Relaxed surfaces of Ag2S3 (Fdd2)

Miller indices refer to the conventional cell with roughly a = 12.2 Å, b = 16.7 Å, c = 4.6 Å. A slab's termination, or an adsorbate's site, needn't be the most stable one. Unless it was free, the lattice is the bulk crystal's, which may come from another functional.

A (111) slab (12 Ag and 18 S atoms), relaxed in r2SCAN with the first 10 atoms held:
30
Lattice="6.5637 0 0 0.8185 8.5737 0 0 0 25.7721" pbc="T T F"
S 2.953 3.792 11.396
Ag 1.99 0.187 11.587
S 1.267 2.639 11.819
S 6.234 7.805 12.445
Ag 6.232 4.108 12.987
S 3.754 4.353 13.237
S 3.731 0.029 13.378
Ag 2.95 6.751 13.678
S 7.036 6.415 13.776
Ag 4.453 2.281 14.376
S 4.606 5.253 7.05
S 2.902 4.073 7.206
S 0.437 0.438 8.392
Ag 3.898 2.309 8.423
Ag 1.243 5.259 8.48
S 5.405 5.604 8.947
Ag 4.505 8 9.4
S 2.12 7.516 9.536
S 5.46 1.047 9.663
Ag 6.151 3.541 10.093
S 1.241 2.833 15.539
Ag 1.289 7.635 15.825
S 6.242 1.509 15.939
S 4.566 6.25 16.727
Ag 4.592 2.854 17.164
S 2.142 3.226 17.395
Ag 2.519 0.896 17.713
S 2.965 7.146 17.735
Ag 1.102 5.621 17.866
S 5.375 5.034 18.192

A (001) slab (20 Ag and 30 S atoms), relaxed in r2SCAN with the first 15 atoms held:
50
Lattice="10.3206 0 0 3.013 9.871 0 0 0 26.1963" pbc="T T F"
S 0 0 11.836
S 3.107 4.467 11.928
S 10.226 5.404 11.928
Ag 8.757 3.302 12.043
Ag 4.576 6.57 12.043
S 5.16 0 12.995
S 10.34 1.668 13.086
S 2.994 8.203 13.086
Ag 2.459 2.459 13.202
Ag 10.875 7.412 13.202
S 3.559 0.468 14.245
S 6.667 4.936 14.153
S 9.774 9.403 14.245
Ag 8.23 1.634 14.361
Ag 5.103 8.237 14.361
S 0 0 6.698
S 10.163 1.732 7.855
S 3.171 8.139 7.855
S 5.16 0 8.678
Ag 1.822 1.395 9.079
Ag 11.511 8.476 9.079
Ag 8.322 1.72 9.426
S 6.667 4.936 9.439
Ag 5.012 8.151 9.426
S 3.641 0.308 10.074
S 9.692 9.563 10.074
S 6.725 3.243 10.648
S 6.608 6.628 10.648
S 1.506 4.936 10.68
Ag 4.249 2.532 10.905
Ag 9.085 7.339 10.905
S 6.633 3.278 15.417
S 6.701 6.593 15.417
Ag 4.174 2.498 15.511
S 1.506 4.936 15.529
Ag 9.159 7.373 15.511
S 0 0 16.17
Ag 8.776 3.333 16.606
Ag 4.558 6.538 16.606
S 3.097 4.41 16.77
S 10.236 5.461 16.77
S 10.421 1.681 17.444
S 2.913 8.19 17.444
S 5.16 0 17.915
Ag 2.623 2.267 17.908
Ag 10.711 7.604 17.908
Ag 8.39 0.993 18.497
Ag 4.943 8.878 18.497
S 3.617 0.475 19.245
S 9.717 9.396 19.245

A (131) slab (16 Ag and 24 S atoms), relaxed in r2SCAN with the first 15 atoms held:
40
Lattice="6.5637 0 0 2.4555 10.5417 0 0 0 28.03" pbc="T T F"
S 4.565 4.348 11.687
Ag 7.043 4.695 11.731
S 6.178 9.529 11.802
S 5.408 0.213 11.872
S 2.078 6.513 12.193
Ag 4.579 10.411 13.457
S 8.665 10.536 13.784
Ag 5.264 4.695 14.025
Ag 2.8 8.182 14.005
S 2.126 3.476 14.432
S 2.928 1.671 15.1
Ag 5.406 2.019 15.143
S 4.541 6.852 15.214
S 6.226 8.078 15.285
S 7.005 3.837 15.605
S 5.33 8.658 7.561
S 5.518 2.218 8.076
S 6.235 6.881 8.156
Ag 6.555 0.124 8.446
Ag 1.862 7.765 8.431
S 7.222 3.348 8.451
S 3.869 8.868 9.043
Ag 3.865 2.697 9.758
S 1.446 2.806 10.304
Ag 2.126 0.445 10.495
Ag 6.724 7.302 10.612
S 3.773 6.157 11.041
Ag 3.042 7.833 16.89
Ag 7.855 5.559 17.232
S 7.07 7.876 17.166
Ag 3.663 1.993 17.465
S 0.411 0.653 18.014
Ag 5.957 9.775 18.445
S 2.912 4.276 18.688
S 3.603 9.406 18.751
S 4.369 5.741 18.992
S 5.211 0.852 19.138
Ag 7.497 4.802 19.932
Ag 5.391 2.932 20.219
S 5.311 5.247 20.817
